Relaxed structures from a DFT study of these cases:
- Sn in place of one Si atom 0.6 Å below the Ni-terminated δ-Ni2Si(100) surface; axes b < a < c
- Sn in place of one Si atom 3.1 Å below the Ni-terminated δ-Ni2Si(100) surface; axes b < a < c
- Sn in place of one Si atom 3.5 Å below the Ni-terminated δ-Ni2Si(100) surface; axes b < a < c

They can include metastable forms, forms that only their symmetry keeps from distorting, and reference structures, such as a clean host or a free molecule. Many lattices were held, and may come from another functional. Learned potentials proposed many of the starting structures, and made any amorphous part.

A slab (40 Ni, 19 Si and 1 Sn atoms), relaxed in rev-vdW-DF2 with the first 24 atoms held:
60
Lattice="7.9554 0 0 -3.4654 6.5672 0 0 0 25.6" pbc="T T F"
Ni 0.833 1.489 5.5
Ni -0.9 4.773 5.5
Ni 3.056 2.662 6.145
Ni 1.323 5.945 6.145
Si 6.811 0.446 6.372
Si 5.078 3.729 6.372
Si 2.833 0.446 6.732
Si 1.101 3.729 6.732
Ni -0.922 2.662 6.958
Ni -2.655 5.945 6.958
Ni 4.811 1.489 7.603
Ni 3.078 4.773 7.603
Ni 1.412 1.794 8.006
Ni -0.321 5.078 8.006
Ni 7.145 0.622 8.652
Ni 5.412 3.905 8.652
Si 3.39 2.838 8.878
Si 1.657 6.122 8.878
Si -0.588 2.838 9.238
Si -2.321 6.122 9.238
Ni 3.167 0.622 9.464
Ni 1.434 3.905 9.464
Ni 5.39 1.794 10.109
Ni 3.657 5.078 10.109
Ni 0.817 1.48 10.533
Ni -0.914 4.765 10.527
Ni 1.319 5.944 11.12
Ni 3.053 2.661 11.15
Si 6.81 0.445 11.404
Si 5.077 3.729 11.396
Si 2.827 0.443 11.752
Si 1.094 3.727 11.752
Ni -0.919 2.668 12.034
Ni -2.648 5.945 12.034
Ni 4.808 1.454 12.585
Ni 3.047 4.79 12.584
Ni 1.372 1.774 13.026
Ni -0.317 5.081 13.004
Ni 7.121 0.61 13.666
Ni 5.426 3.913 13.653
Si 3.399 2.843 13.846
Si 1.66 6.123 14.002
Ni 3.12 0.606 14.436
Si -0.647 2.788 14.364
Ni 1.394 3.877 14.436
Si -2.396 6.102 14.364
Ni 5.302 1.788 15.056
Ni 3.602 5.01 15.055
Ni -0.778 4.838 15.496
Ni 0.832 1.489 15.587
Ni 2.94 2.602 16.042
Ni 1.341 5.956 16.235
Si 4.926 3.65 16.627
Ni -0.993 2.746 16.738
Ni -2.626 5.841 16.738
Si 2.8 0.415 16.772
Si 1.056 3.72 16.772
Ni 4.62 1.568 17.472
Ni 3.034 4.572 17.472
Sn 6.842 0.463 17.7

A slab (40 Ni, 19 Si and 1 Sn atoms), relaxed in rev-vdW-DF2 with the first 24 atoms held:
60
Lattice="7.9554 0 0 -3.4654 6.5672 0 0 0 25.6" pbc="T T F"
Ni 0.833 1.489 5.5
Ni -0.9 4.773 5.5
Ni 3.056 2.662 6.145
Ni 1.323 5.945 6.145
Si 6.811 0.446 6.372
Si 5.078 3.729 6.372
Si 2.833 0.446 6.732
Si 1.101 3.729 6.732
Ni -0.922 2.662 6.958
Ni -2.655 5.945 6.958
Ni 4.811 1.489 7.603
Ni 3.078 4.773 7.603
Ni 1.412 1.794 8.006
Ni -0.321 5.078 8.006
Ni 7.145 0.622 8.652
Ni 5.412 3.905 8.652
Si 3.39 2.838 8.878
Si 1.657 6.122 8.878
Si -0.588 2.838 9.238
Si -2.321 6.122 9.238
Ni 3.167 0.622 9.464
Ni 1.434 3.905 9.464
Ni 5.39 1.794 10.109
Ni 3.657 5.078 10.109
Ni 0.857 1.517 10.519
Ni -0.863 4.777 10.519
Ni 3.081 2.674 11.146
Ni 1.348 5.959 11.146
Si 6.828 0.471 11.347
Si 5.109 3.729 11.347
Si 1.129 3.743 11.744
Si 2.852 0.454 11.765
Ni -2.643 5.951 11.876
Ni -0.879 2.684 12.002
Ni 4.806 1.486 12.607
Ni 3.09 4.779 12.624
Ni 1.455 1.85 13.051
Ni -0.25 5.081 13.05
Ni 7.07 0.704 13.58
Ni 5.439 3.796 13.581
Si 3.421 2.877 13.977
Si 1.707 6.125 13.978
Si -0.584 2.839 14.384
Sn -2.341 6.11 14.389
Ni 3.29 0.686 14.543
Ni 1.417 3.895 14.551
Ni 5.435 1.818 15.163
Ni 3.547 5.02 15.157
Ni 0.912 1.622 15.787
Ni -0.743 4.76 15.787
Ni 3.095 2.679 16.215
Ni 1.361 5.965 16.216
Si 2.863 0.459 16.86
Ni -0.924 2.659 16.931
Si 1.144 3.75 16.903
Si 6.772 0.421 16.965
Si 5.038 3.707 16.964
Ni -2.642 5.95 16.969
Ni 4.804 1.483 17.541
Ni 3.083 4.773 17.559

A slab (40 Ni, 19 Si and 1 Sn atoms), relaxed in rev-vdW-DF2 with the first 24 atoms held:
60
Lattice="7.9554 0 0 -3.4654 6.5672 0 0 0 25.6" pbc="T T F"
Ni 0.833 1.489 5.5
Ni -0.9 4.773 5.5
Ni 3.056 2.662 6.145
Ni 1.323 5.945 6.145
Si 6.811 0.446 6.372
Si 5.078 3.729 6.372
Si 2.833 0.446 6.732
Si 1.101 3.729 6.732
Ni -0.922 2.662 6.958
Ni -2.655 5.945 6.958
Ni 4.811 1.489 7.603
Ni 3.078 4.773 7.603
Ni 1.412 1.794 8.006
Ni -0.321 5.078 8.006
Ni 7.145 0.622 8.652
Ni 5.412 3.905 8.652
Si 3.39 2.838 8.878
Si 1.657 6.122 8.878
Si -0.588 2.838 9.238
Si -2.321 6.122 9.238
Ni 3.167 0.622 9.464
Ni 1.434 3.905 9.464
Ni 5.39 1.794 10.109
Ni 3.657 5.078 10.109
Ni 0.806 1.475 10.536
Ni -0.91 4.768 10.536
Ni 3.031 2.65 11.094
Ni 1.325 5.947 11.151
Si 6.806 0.443 11.429
Si 5.078 3.73 11.383
Si 2.825 0.436 11.751
Si 1.086 3.728 11.752
Ni -0.914 2.665 12.044
Ni -2.648 5.952 12.044
Ni 4.736 1.595 12.568
Ni 3.12 4.655 12.567
Ni 1.447 1.814 13.031
Ni -0.41 5.034 13.045
Ni 5.401 3.903 13.64
Ni 7.26 0.685 13.673
Si 3.391 2.842 14.034
Sn 1.658 6.126 14.018
Si -0.674 2.826 14.395
Si -2.381 6.063 14.395
Ni 3.006 0.651 14.639
Ni 1.365 3.761 14.636
Ni 5.303 1.896 15.153
Ni 3.69 4.956 15.153
Ni 0.82 1.485 15.669
Ni -0.897 4.777 15.655
Ni 2.98 2.626 16.268
Ni 1.169 5.869 16.434
Ni -0.987 2.621 16.852
Si 4.967 3.675 16.946
Ni -2.728 5.922 16.852
Si 6.664 0.372 16.984
Si 2.74 0.454 16.966
Si 1.051 3.654 16.964
Ni 4.732 1.474 17.557
Ni 3.017 4.722 17.556
